Relaxed point defects in Cu2MgSnSe4 (I-4)

Each is one defect in a periodic cell, named by the atoms that it adds and removes. Nearby atoms may have rearranged, and its site needn't be the most stable one. Unless it was free, the lattice is the bulk crystal's, which may come from another functional.

Se in place of one Mg atom (Cu12Mg5Se25Sn6, charge +1, atomic moments summing to 0.8 μB), loosely relaxed in r2SCAN:
48
Lattice="2.877 -8.631 -5.7988 2.877 8.631 -5.7988 8.631 -2.877 5.7988" pbc="T T T"
Cu 5.761 -2.912 -8.727
Se 7.329 -1.749 -7.325
Se 4.218 1.698 -7.289
Se 4.311 -4.188 -7.237
Se 5.37 -0.384 -6.249
Mg 5.735 -5.771 -5.805
Mg 11.498 -0.032 -5.824
Cu 8.598 2.848 -5.757
Cu 8.683 -2.969 -5.75
Se 4.175 -7.21 -4.351
Se 13.087 -4.305 -4.355
Se 9.908 -1.431 -4.378
Se 7.33 1.425 -4.371
Se 4.205 4.302 -4.381
Se 7.294 -4.339 -4.35
Se 4.037 -1.508 -4.287
Sn 5.8 -8.614 -2.922
Cu 8.636 -5.752 -2.887
Cu 2.881 -5.745 -2.893
Sn 5.782 -2.874 -2.877
Sn 11.464 -2.882 -2.935
Cu 2.851 0.046 -2.873
Cu 8.587 0.032 -2.923
Sn 5.783 2.858 -2.916
Se 1.447 -1.322 -1.45
Se 10.044 1.313 -1.457
Se 7.217 4.45 -1.457
Se 10.092 -10.211 -1.442
Se 7.196 -7.055 -1.427
Se 4.333 -4.448 -1.442
Se 10.068 -4.447 -1.431
Se 7.195 -1.295 -1.425
Se 4.322 1.32 -1.444
Cu 11.469 -5.808 0.005
Mg 2.895 -2.879 -0.004
Mg 8.621 -2.882 0.002
Cu 0.023 -0.017 -0.007
Cu 5.747 0.009 -0.009
Cu 11.451 0.057 0.02
Mg 8.631 2.89 0.01
Se 10.167 -7.228 1.441
Se 7.052 -4.324 1.43
Se 4.472 -1.439 1.427
Se 10.169 -1.422 1.435
Se 7.05 1.453 1.429
Sn 8.623 -5.753 2.889
Cu 5.78 -2.871 2.897
Sn 8.609 0.021 2.897

Se in place of one Mg atom (Cu12Mg5Se25Sn6, charge -1, atomic moments summing to 0.7 μB), loosely relaxed in r2SCAN:
48
Lattice="2.877 -8.631 -5.7988 2.877 8.631 -5.7988 8.631 -2.877 5.7988" pbc="T T T"
Cu 5.797 -2.959 -8.709
Sn 8.592 -0.08 -8.635
Se 3.929 2.204 -7.402
Se 4.316 -4.203 -7.2
Se 7.246 -1.756 -7.213
Se 5.212 0.119 -6.901
Mg 5.752 -5.798 -5.772
Mg 11.469 -0.067 -5.753
Mg 5.781 5.709 -5.791
Cu 2.914 8.582 -5.799
Cu 8.651 -2.988 -5.719
Cu 2.935 -2.804 -5.725
Cu 8.621 2.776 -5.683
Se 13.124 -4.43 -4.424
Se 4.324 -1.4 -4.415
Se 7.261 1.292 -4.43
Se 4.162 -7.223 -4.318
Se 7.286 -4.377 -4.299
Se 9.995 -1.574 -4.336
Se 4.249 4.281 -4.324
Cu 2.889 -5.626 -2.951
Cu 8.628 -0.066 -3.01
Sn 5.722 -2.869 -2.879
Cu 2.982 -0.075 -2.943
Sn 5.839 2.753 -2.946
Sn 11.495 2.896 -2.885
Cu 8.628 5.729 -2.893
Cu 8.632 -5.788 -2.842
Sn 11.718 -2.933 -2.794
Se 1.502 -1.328 -1.455
Se 9.917 1.375 -1.494
Se 7.166 4.423 -1.46
Se 10.065 -10.238 -1.408
Se 7.187 -7.118 -1.409
Se 4.362 -4.502 -1.383
Se 10.105 -4.465 -1.433
Se 7.225 -1.334 -1.43
Se 4.329 1.288 -1.423
Mg 8.666 -2.897 -0.018
Cu 5.766 -0.045 -0.004
Mg 8.55 2.899 0.028
Cu 11.245 0.246 0.168
Se 10.168 -7.128 1.372
Se 7.073 -4.314 1.426
Se 4.436 -1.448 1.451
Se 10.183 -1.448 1.487
Se 7.041 1.402 1.464
Sn 8.611 -0.009 2.948

Se in place of one Mg atom (Cu12Mg5Se25Sn6, charge -5, atomic moments summing to 0.7 μB), loosely relaxed in r2SCAN:
48
Lattice="2.877 -8.631 -5.7988 2.877 8.631 -5.7988 8.631 -2.877 5.7988" pbc="T T T"
Cu 5.887 -2.831 -8.727
Cu 5.659 2.928 -8.44
Se 4.348 -4.113 -7.293
Se 7.324 -1.554 -7.291
Se 4.365 1.503 -7.101
Cu 8.667 -2.961 -5.871
Mg 11.438 -0.193 -5.879
Mg 5.742 -5.705 -5.83
Cu 14.283 -2.72 -5.607
Se 5.279 -1.306 -5.372
Se 7.428 -4.459 -4.451
Se 7.333 1.436 -4.475
Se 4.255 4.324 -4.395
Se 4.173 -7.02 -4.271
Se 13.026 -4.26 -4.267
Se 9.874 -1.483 -4.345
Se 3.254 -1.626 -3.993
Sn 5.732 -2.738 -3.145
Sn 5.796 -8.624 -3.01
Sn 5.887 2.859 -2.999
Cu 8.618 -5.795 -2.871
Cu 8.727 0.239 -2.934
Sn 11.503 -2.775 -2.783
Cu 2.652 0.211 -2.622
Se 10.077 -10.282 -1.516
Se 7.311 -1.148 -1.538
Se 4.361 1.397 -1.466
Se 10.235 1.505 -1.534
Se 7.302 4.427 -1.47
Se 7.219 -7.103 -1.416
Se 4.306 -4.458 -1.382
Se 9.972 -4.391 -1.447
Se 1.474 -1.132 -1.012
Cu 11.196 -5.946 -0.105
Cu 5.849 0.041 -0.072
Cu 11.526 0.069 -0.12
Cu 5.798 -5.724 0.014
Mg 2.99 -2.843 0.002
Mg 8.579 -2.724 -0.04
Mg 8.752 2.871 -0.041
Se 10.311 -7.708 1.214
Se 7.091 -4.199 1.319
Se 4.611 -1.415 1.392
Se 10.203 -1.342 1.436
Se 7.092 1.531 1.41
Sn 9.08 -5.591 2.671
Cu 5.787 -2.931 2.839
Sn 8.619 0.047 2.895

Cu in place of one Se atom (Cu13Mg6Se23Sn6, charge +1), relaxed in r2SCAN:
48
Lattice="2.877 -8.631 -5.7988 2.877 8.631 -5.7988 8.631 -2.877 5.7988" pbc="T T T"
Cu 5.87 0.689 -9.348
Cu 5.9 -2.926 -8.604
Cu 5.573 3.101 -8.537
Se 4.281 -4.14 -7.259
Se 4.421 1.455 -7.277
Se 7.322 -1.63 -7.162
Mg 5.997 -5.484 -6.046
Mg 11.428 -0.009 -5.857
Cu 2.87 -2.868 -5.763
Mg 5.842 -0.132 -5.758
Cu 8.669 2.836 -5.795
Cu 2.951 2.892 -5.803
Cu 8.697 -3.001 -5.73
Se 9.925 -1.455 -4.352
Se 7.357 1.406 -4.368
Se 7.338 -4.356 -4.26
Se 4.172 -1.449 -4.338
Se 4.246 4.294 -4.347
Se 13.184 -4.267 -4.237
Sn 5.462 -8.462 -3.044
Sn 5.745 -2.866 -2.865
Sn 11.4 -2.901 -2.86
Cu 2.876 0.019 -2.897
Cu 8.62 -0.027 -2.874
Sn 5.823 2.841 -2.894
Cu 8.642 -5.861 -2.845
Se 10.059 -10.154 -1.479
Se 7.115 -7.121 -1.488
Se 10.139 1.262 -1.462
Se 4.324 -4.458 -1.405
Se 10.024 -4.499 -1.395
Se 1.471 -1.326 -1.44
Se 7.168 -1.291 -1.398
Se 4.332 1.289 -1.425
Se 7.259 4.409 -1.411
Cu 11.276 5.551 -0.218
Mg 8.602 -2.88 0.014
Mg 8.753 2.864 -0.019
Mg 2.937 -2.849 0.061
Cu 5.753 0.019 0.077
Se 10.177 -7.226 1.382
Se 10.246 -1.45 1.39
Se 7.131 1.476 1.419
Se 7.026 -4.299 1.453
Se 4.376 -1.338 1.506
Sn 8.673 -0.005 2.847
Sn 8.633 -5.743 2.867
Cu 5.697 -2.831 2.877

Cu in place of one Se atom (Cu13Mg6Se23Sn6, charge -1), relaxed in r2SCAN:
48
Lattice="2.877 -8.631 -5.7988 2.877 8.631 -5.7988 8.631 -2.877 5.7988" pbc="T T T"
Cu 5.991 -2.693 -8.819
Cu 5.598 3.079 -8.295
Se 4.457 -4.073 -7.569
Se 7.282 -1.51 -7.179
Se 4.316 1.533 -7.082
Cu 3.065 -2.993 -5.923
Mg 5.442 -5.655 -5.815
Cu 8.627 -2.902 -5.696
Mg 5.763 -0.093 -5.702
Cu 8.699 2.771 -5.696
Se 2.578 -5.222 -4.807
Se 13.181 -4.126 -4.361
Se 4.24 4.335 -4.411
Cu 3.768 -7.147 -4.253
Se 7.198 -4.377 -4.345
Se 4.104 -1.498 -4.318
Se 9.989 -1.409 -4.311
Se 7.273 1.418 -4.283
Sn 5.578 -8.398 -2.988
Cu 8.461 5.713 -3.034
Cu 8.586 -5.798 -2.864
Cu 2.824 0.037 -2.872
Sn 5.716 -2.887 -2.837
Sn 11.492 -2.87 -2.802
Cu 8.658 0.03 -2.831
Sn 5.706 2.897 -2.835
Se 10.055 -4.518 -1.379
Se 1.407 -1.294 -1.43
Se 7.163 -1.293 -1.413
Se 4.183 1.382 -1.37
Se 10.073 1.385 -1.413
Se 7.172 4.485 -1.403
Se 7.24 -7.145 -1.35
Se 4.359 -4.426 -1.258
Mg 8.826 -8.716 0.017
Mg 8.539 -2.934 0.041
Mg 2.881 -2.747 0.034
Cu 5.695 0.072 -0.008
Cu 11.466 0.068 0.01
Mg 8.73 2.979 -0.021
Se 10.181 -1.454 1.376
Se 7.065 1.551 1.352
Se 7.049 -4.35 1.502
Se 4.36 -1.295 1.47
Sn 8.847 -5.971 2.686
Sn 8.631 0.066 2.76
Se 7.089 -1.55 4.064
Cu 8.377 -2.931 5.462

Cu in place of one Mg atom (Cu13Mg5Se24Sn6, charge -1), relaxed in r2SCAN:
48
Lattice="2.877 -8.631 -5.7988 2.877 8.631 -5.7988 8.631 -2.877 5.7988" pbc="T T T"
Cu 5.761 -0.003 -11.578
Cu 5.801 -2.854 -8.637
Sn 8.587 -0.032 -8.647
Cu 5.723 2.843 -8.645
Se 4.314 -4.19 -7.22
Se 7.119 -1.5 -7.134
Se 4.403 1.498 -7.128
Mg 5.771 -5.766 -5.796
Cu 2.9 -2.855 -5.762
Cu 8.609 -2.863 -5.832
Cu 5.76 -0.002 -5.802
Mg 11.502 0.002 -5.794
Cu 8.592 2.845 -5.772
Cu 2.91 2.853 -5.821
Mg 5.755 5.74 -5.792
Se 4.251 -1.354 -4.462
Se 7.253 1.347 -4.459
Se 7.31 -4.302 -4.36
Se 9.949 -1.453 -4.365
Se 4.195 -7.189 -4.348
Se 13.083 -4.322 -4.339
Se 4.183 4.318 -4.343
Cu 2.891 -0.04 -2.951
Cu 8.627 -5.748 -2.903
Sn 5.708 -2.83 -2.945
Sn 11.554 -2.836 -2.852
Cu 8.618 0.023 -2.945
Sn 5.791 2.829 -2.95
Sn 11.509 2.877 -2.896
Cu 8.618 5.75 -2.897
Se 7.191 -1.309 -1.451
Se 4.311 1.303 -1.464
Se 10.068 -10.206 -1.436
Se 7.19 -7.064 -1.439
Se 4.32 -4.441 -1.441
Se 10.08 -4.449 -1.444
Se 1.451 -1.307 -1.442
Se 10.068 1.296 -1.446
Se 7.184 4.432 -1.439
Mg 8.621 -2.89 -0.019
Cu 5.742 -0.002 -0.013
Mg 8.641 2.886 0.004
Se 7.051 -4.328 1.432
Se 4.428 -1.43 1.445
Se 10.188 -1.441 1.423
Se 7.062 1.436 1.426
Se 10.207 -7.198 1.453
Sn 8.635 0.001 2.899

Cu in place of one Sn atom (Cu13Mg6Se24Sn5, charge -3), relaxed in r2SCAN:
48
Lattice="2.877 -8.631 -5.7988 2.877 8.631 -5.7988 8.631 -2.877 5.7988" pbc="T T T"
Cu 5.826 -2.933 -8.752
Sn 8.625 -0.031 -8.712
Cu 5.748 2.863 -8.685
Se 4.362 -4.179 -7.207
Se 7.162 -1.552 -7.228
Se 4.303 1.584 -7.198
Mg 5.858 -5.833 -5.887
Cu 8.662 -2.905 -5.864
Cu 2.896 -2.881 -5.792
Mg 11.495 -0.031 -5.808
Cu 2.885 8.604 -5.815
Mg 5.837 0.09 -5.717
Cu 8.602 2.823 -5.735
Cu 2.895 2.949 -5.732
Mg 5.675 5.679 -5.713
Se 4.199 -7.179 -4.383
Se 13.077 -4.366 -4.383
Se 7.32 -4.303 -4.384
Se 4.193 -1.409 -4.377
Se 9.927 -1.446 -4.354
Se 7.243 1.527 -4.282
Se 4.273 4.232 -4.279
Cu 8.565 0.047 -2.973
Cu 8.63 -5.762 -2.922
Sn 5.726 -2.891 -2.899
Sn 11.551 -2.871 -2.928
Cu 5.766 2.887 -2.908
Sn 11.475 2.871 -2.855
Cu 2.957 0.079 -2.828
Cu 8.539 5.672 -2.847
Se 10.052 -10.224 -1.465
Se 7.194 -7.071 -1.45
Se 10.078 -4.45 -1.455
Se 1.496 -1.309 -1.461
Se 4.435 1.393 -1.522
Se 7.086 4.358 -1.502
Se 4.303 -4.467 -1.406
Se 7.202 -1.334 -1.44
Se 10.022 1.273 -1.426
Cu 5.705 0.01 -0.067
Mg 8.542 2.931 -0.091
Mg 8.643 -2.885 0.003
Se 10.177 -7.2 1.434
Se 7.062 -4.307 1.427
Se 4.448 -1.455 1.428
Se 10.204 -1.449 1.442
Se 7.054 1.417 1.405
Sn 8.648 0.024 2.908

Cu in place of one Sn atom (Cu13Mg6Se24Sn5, charge -2, atomic moments summing to 0.9 μB), relaxed in r2SCAN:
48
Lattice="2.877 -8.631 -5.7988 2.877 8.631 -5.7988 8.631 -2.877 5.7988" pbc="T T T"
Cu 5.828 -2.954 -8.755
Sn 8.622 -0.027 -8.708
Cu 5.753 2.866 -8.686
Se 4.352 -4.189 -7.213
Se 7.17 -1.565 -7.225
Se 4.299 1.578 -7.215
Mg 5.841 -5.838 -5.867
Cu 8.663 -2.911 -5.859
Cu 2.897 -2.881 -5.794
Mg 11.5 -0.022 -5.812
Cu 8.607 2.822 -5.752
Cu 2.89 2.941 -5.751
Cu 2.884 8.602 -5.815
Mg 5.813 0.081 -5.724
Mg 5.696 5.675 -5.721
Se 4.191 -7.189 -4.377
Se 13.091 -4.366 -4.367
Se 7.314 -4.306 -4.38
Se 4.185 -1.416 -4.37
Se 9.918 -1.442 -4.363
Se 7.232 1.561 -4.292
Se 4.278 4.193 -4.292
Cu 8.563 0.061 -2.975
Cu 8.631 -5.758 -2.921
Sn 5.732 -2.883 -2.908
Sn 11.538 -2.877 -2.919
Cu 5.769 2.895 -2.877
Sn 11.49 2.876 -2.871
Cu 8.567 5.679 -2.852
Cu 2.944 0.071 -2.828
Se 10.065 -10.214 -1.46
Se 7.192 -7.068 -1.45
Se 10.075 -4.448 -1.452
Se 4.415 1.393 -1.519
Se 7.116 4.365 -1.497
Se 4.319 -4.46 -1.421
Se 1.484 -1.325 -1.449
Se 7.185 -1.314 -1.448
Se 10.034 1.288 -1.439
Cu 5.696 0.022 -0.054
Mg 8.558 2.926 -0.067
Mg 8.632 -2.875 -0.003
Se 10.183 -7.199 1.434
Se 7.067 -4.313 1.429
Se 4.443 -1.455 1.438
Se 10.198 -1.448 1.441
Se 7.057 1.418 1.414
Sn 8.646 0.018 2.902

Mg in place of one Se atom (Cu12Mg7Se23Sn6, charge +2), loosely relaxed in r2SCAN:
48
Lattice="2.877 -8.631 -5.7988 2.877 8.631 -5.7988 8.631 -2.877 5.7988" pbc="T T T"
Mg 5.86 0.949 -9.612
Cu 5.913 -2.893 -8.643
Cu 5.446 3.318 -8.364
Se 4.269 -4.065 -7.293
Se 4.41 1.452 -7.294
Se 7.336 -1.608 -7.203
Mg 6.217 -5.22 -6.266
Cu 8.641 -3.043 -5.755
Mg 5.853 -0.136 -5.768
Mg 11.408 -0.013 -5.847
Cu 2.976 2.915 -5.823
Cu 2.884 -2.842 -5.747
Se 9.901 -1.483 -4.388
Se 7.392 1.393 -4.411
Se 4.266 4.309 -4.367
Se 13.167 -4.268 -4.299
Se 4.183 -1.43 -4.339
Se 7.348 -4.367 -4.223
Sn 5.62 -8.486 -3.042
Sn 5.864 2.832 -2.953
Cu 8.712 -5.861 -2.852
Sn 11.351 -2.919 -2.877
Sn 5.76 -2.843 -2.881
Cu 8.637 -0.033 -2.903
Cu 2.906 0.062 -2.908
Se 10.089 -10.092 -1.481
Se 7.175 -7.089 -1.484
Se 1.508 -1.325 -1.478
Se 4.356 1.336 -1.451
Se 10.152 1.253 -1.491
Se 10.026 -4.487 -1.374
Se 4.365 -4.434 -1.375
Se 7.179 -1.269 -1.42
Se 7.25 4.417 -1.441
Cu 11.162 5.419 -0.418
Mg 8.733 2.846 -0.074
Cu 5.829 -5.793 0.007
Mg 8.602 -2.84 0.011
Cu 5.773 0.056 0.036
Mg 2.96 -2.822 0.073
Se 10.198 -7.24 1.359
Se 7.051 -4.29 1.444
Se 10.273 -1.431 1.371
Se 7.144 1.482 1.399
Se 4.473 -1.347 1.49
Sn 8.64 -5.744 2.85
Sn 8.721 0.036 2.81
Cu 5.753 -2.84 2.897

Mg in place of one Cu atom (Cu11Mg7Se24Sn6, charge +1), loosely relaxed in r2SCAN:
48
Lattice="2.877 -8.631 -5.7988 2.877 8.631 -5.7988 8.631 -2.877 5.7988" pbc="T T T"
Cu 5.751 -2.896 -8.705
Sn 8.664 -0.032 -8.673
Se 7.186 -1.589 -7.251
Se 4.318 -4.183 -7.232
Se 4.248 1.491 -7.177
Mg 5.8 -5.739 -5.843
Cu 2.909 -2.855 -5.816
Cu 8.624 -2.888 -5.811
Mg 5.771 -0.048 -5.773
Mg 11.468 -0.025 -5.835
Cu 8.655 2.843 -5.76
Mg 5.735 5.793 -5.757
Se 4.258 -7.257 -4.434
Se 7.329 -4.316 -4.361
Se 13.084 -4.331 -4.372
Se 9.922 -1.446 -4.373
Se 7.319 1.425 -4.368
Se 4.187 4.31 -4.371
Se 4.174 -1.444 -4.348
Mg 2.877 -5.754 -2.907
Cu 8.638 -5.754 -2.903
Sn 11.468 -2.924 -2.944
Sn 5.798 -2.833 -2.92
Cu 2.875 0.019 -2.904
Cu 8.624 -0.01 -2.905
Sn 5.764 2.878 -2.905
Sn 11.455 2.915 -2.864
Cu 8.625 5.752 -2.889
Se 4.331 1.297 -1.455
Se 10.065 -10.202 -1.436
Se 7.189 -7.044 -1.445
Se 10.064 -4.456 -1.437
Se 4.378 -4.375 -1.369
Se 1.449 -1.303 -1.45
Se 7.205 -1.295 -1.421
Se 10.057 1.29 -1.447
Se 7.197 4.443 -1.435
Mg 8.641 -2.874 0.006
Cu 5.759 0.009 0.001
Cu 11.476 0.026 0.022
Mg 8.624 2.862 -0.005
Cu 11.48 5.721 -0.029
Se 10.117 -7.126 1.374
Se 7.051 -4.299 1.436
Se 4.467 -1.43 1.443
Se 10.189 -1.429 1.445
Se 7.056 1.44 1.436
Sn 8.622 0.008 2.904

Sn in place of one Se atom (Cu12Mg6Se23Sn7, charge -2), loosely relaxed in r2SCAN:
48
Lattice="2.877 -8.631 -5.7988 2.877 8.631 -5.7988 8.631 -2.877 5.7988" pbc="T T T"
Cu 5.93 -2.838 -8.722
Cu 5.496 2.851 -8.734
Se 4.396 -4.043 -7.316
Se 7.303 -1.582 -7.226
Se 4.293 1.517 -7.158
Mg 5.9 -5.597 -5.906
Mg 11.436 -0.024 -5.859
Cu 8.686 -2.929 -5.822
Cu 13.811 -2.888 -5.784
Cu 2.942 -2.841 -5.774
Mg 5.794 -0.096 -5.806
Sn 4.022 -7.138 -4.677
Se 9.947 -1.466 -4.361
Se 7.371 1.408 -4.437
Se 4.245 4.308 -4.425
Se 12.945 -4.452 -4.298
Se 7.406 -4.282 -4.299
Se 4.161 -1.396 -4.267
Sn 5.757 -8.588 -3.087
Sn 5.851 2.876 -2.973
Cu 8.657 5.534 -3.002
Sn 5.745 -2.909 -2.875
Sn 11.473 -2.895 -2.86
Cu 8.658 -0.004 -2.905
Cu 8.672 -5.794 -2.832
Cu 2.842 0.054 -2.734
Se 9.875 -10.213 -1.592
Se 7.168 -7.097 -1.468
Se 4.173 -4.469 -1.52
Se 7.202 -1.314 -1.453
Se 10.095 1.293 -1.496
Se 4.449 1.382 -1.451
Se 10.053 -4.425 -1.364
Se 7.256 4.389 -1.421
Se 1.517 -0.723 -0.846
Cu 5.704 -5.744 -0.13
Mg 2.875 -2.736 -0.006
Cu 5.771 -0.038 0.03
Cu 11.454 0.012 -0.003
Mg 8.631 2.715 -0.033
Mg 8.57 -2.871 0.075
Se 10.17 -7.269 1.219
Se 7.102 -4.457 1.37
Se 4.542 -1.538 1.461
Se 10.205 -1.441 1.49
Se 7.073 1.39 1.487
Sn 8.947 -5.619 3.001
Sn 8.671 0.007 2.988

Sn in place of one Se atom (Cu12Mg6Se23Sn7, charge -1, atomic moments summing to 0.6 μB), loosely relaxed in r2SCAN:
48
Lattice="2.877 -8.631 -5.7988 2.877 8.631 -5.7988 8.631 -2.877 5.7988" pbc="T T T"
Cu 5.878 -2.823 -8.728
Cu 5.594 3.001 -8.57
Se 4.35 -4.068 -7.335
Se 7.274 -1.593 -7.21
Se 4.336 1.516 -7.181
Mg 5.894 -5.51 -5.875
Cu 2.921 -2.871 -5.798
Cu 8.699 -2.896 -5.801
Mg 5.797 -0.094 -5.79
Mg 11.531 -0.054 -5.826
Sn 3.976 -7.006 -4.609
Se 13.008 -4.4 -4.351
Se 7.352 1.401 -4.395
Se 4.225 4.308 -4.398
Se 7.439 -4.271 -4.274
Se 4.175 -1.435 -4.302
Se 9.981 -1.447 -4.346
Sn 5.653 -8.512 -3.001
Cu 8.562 5.649 -2.977
Sn 5.768 -2.895 -2.876
Sn 11.514 -2.903 -2.881
Cu 8.654 -0.013 -2.895
Sn 5.786 2.845 -2.938
Cu 8.667 -5.813 -2.833
Cu 2.848 0.013 -2.825
Se 9.965 -10.253 -1.56
Se 10.097 1.298 -1.464
Se 7.234 -7.125 -1.412
Se 4.316 -4.456 -1.407
Se 10.069 -4.434 -1.395
Se 7.182 -1.283 -1.433
Se 4.322 1.358 -1.425
Se 7.214 4.394 -1.434
Se 1.383 -1.206 -1.316
Cu 5.786 -5.814 -0.037
Mg 8.608 -2.854 0.017
Mg 2.897 -2.81 0.015
Cu 5.714 -0.001 0.012
Cu 11.504 -0.002 -0.008
Mg 8.62 2.783 -0.016
Cu 11.254 5.683 -0.045
Se 10.228 -7.233 1.363
Se 7.047 -4.336 1.379
Se 4.432 -1.428 1.465
Se 10.209 -1.442 1.452
Se 7.057 1.402 1.453
Sn 8.695 -5.713 2.87
Sn 8.645 -0.008 2.94

Sn in place of one Cu atom (Cu11Mg6Se24Sn7, charge +3), loosely relaxed in r2SCAN:
48
Lattice="2.877 -8.631 -5.7988 2.877 8.631 -5.7988 8.631 -2.877 5.7988" pbc="T T T"
Sn 5.759 -0.002 -11.592
Cu 5.808 -2.925 -8.661
Cu 5.708 2.939 -8.67
Sn 8.706 -0.09 -8.595
Se 4.302 -4.138 -7.217
Se 7.165 -1.591 -7.203
Se 4.349 1.587 -7.231
Mg 5.845 -5.672 -5.875
Cu 8.589 -2.901 -5.783
Mg 5.74 0 -5.758
Mg 11.452 0.051 -5.759
Cu 2.908 2.861 -5.8
Cu 8.608 2.867 -5.806
Mg 5.833 5.672 -5.734
Se 4.166 -1.452 -4.355
Se 9.902 -1.443 -4.395
Se 7.331 1.434 -4.366
Se 4.182 4.307 -4.366
Se 4.263 -7.086 -4.274
Se 12.992 -4.413 -4.272
Se 7.321 -4.312 -4.327
Sn 11.383 2.796 -2.984
Cu 8.633 -5.737 -2.89
Sn 5.761 -2.854 -2.893
Cu 2.937 0.049 -2.928
Cu 8.613 -0.018 -2.911
Sn 5.762 2.859 -2.923
Cu 8.554 5.682 -2.949
Sn 11.406 -2.77 -2.807
Se 9.985 -10.153 -1.566
Se 4.329 -4.46 -1.463
Se 1.534 -1.375 -1.541
Se 7.191 -7.031 -1.444
Se 10.057 -4.456 -1.436
Se 7.192 -1.299 -1.431
Se 10.066 1.247 -1.433
Se 4.337 1.309 -1.432
Se 7.154 4.451 -1.433
Mg 8.55 2.806 -0.095
Cu 11.488 -5.724 0.005
Mg 8.614 -2.879 -0.015
Cu 5.791 0.024 -0.014
Se 10.199 -7.175 1.415
Se 7.024 -4.313 1.4
Se 10.228 -1.458 1.405
Se 4.482 -1.411 1.421
Se 7.04 1.449 1.453
Sn 8.743 0.087 2.793

Sn in place of one Mg atom (Cu12Mg5Se24Sn7, charge +1, atomic moments summing to 0.8 μB), loosely relaxed in r2SCAN:
48
Lattice="2.877 -8.631 -5.7988 2.877 8.631 -5.7988 8.631 -2.877 5.7988" pbc="T T T"
Cu 5.752 0.001 -11.592
Cu 5.736 -2.898 -8.727
Se 7.292 -1.668 -7.34
Se 4.203 1.703 -7.343
Se 4.321 -4.185 -7.237
Mg 5.742 -5.766 -5.805
Cu 8.646 -2.912 -5.779
Sn 5.715 -0.014 -5.805
Se 4.188 -7.203 -4.364
Se 7.315 -4.333 -4.363
Se 13.071 -4.302 -4.362
Se 9.921 -1.429 -4.389
Se 4.185 4.316 -4.379
Se 7.405 1.517 -4.27
Se 4.062 -1.556 -4.235
Sn 5.825 -8.609 -2.958
Cu 8.642 -5.753 -2.896
Cu 2.906 -5.734 -2.921
Sn 11.452 -2.9 -2.943
Cu 2.832 0.017 -2.858
Cu 8.648 -0.027 -2.885
Sn 5.783 -2.937 -2.842
Sn 5.721 2.929 -2.847
Se 10.087 -10.205 -1.442
Se 7.218 -7.07 -1.435
Se 4.316 -4.484 -1.404
Se 10.063 -4.443 -1.43
Se 1.424 -1.321 -1.412
Se 7.199 -1.311 -1.433
Se 4.318 1.299 -1.434
Se 10.055 1.32 -1.442
Se 7.218 4.468 -1.434
Mg 8.649 -8.651 -0.011
Cu 5.795 -5.766 -0.005
Cu 11.482 -5.785 -0.021
Mg 2.891 -2.874 0.003
Mg 8.632 -2.875 0.014
Cu 5.774 0.008 -0.007
Cu 11.457 0.026 0.023
Mg 8.632 2.881 0.005
Se 10.187 -7.198 1.434
Se 7.071 -4.319 1.439
Se 4.491 -1.449 1.411
Se 10.189 -1.435 1.447
Se 7.064 1.447 1.432
Sn 8.632 -5.752 2.902
Cu 5.778 -2.873 2.902
Sn 8.623 0.013 2.898
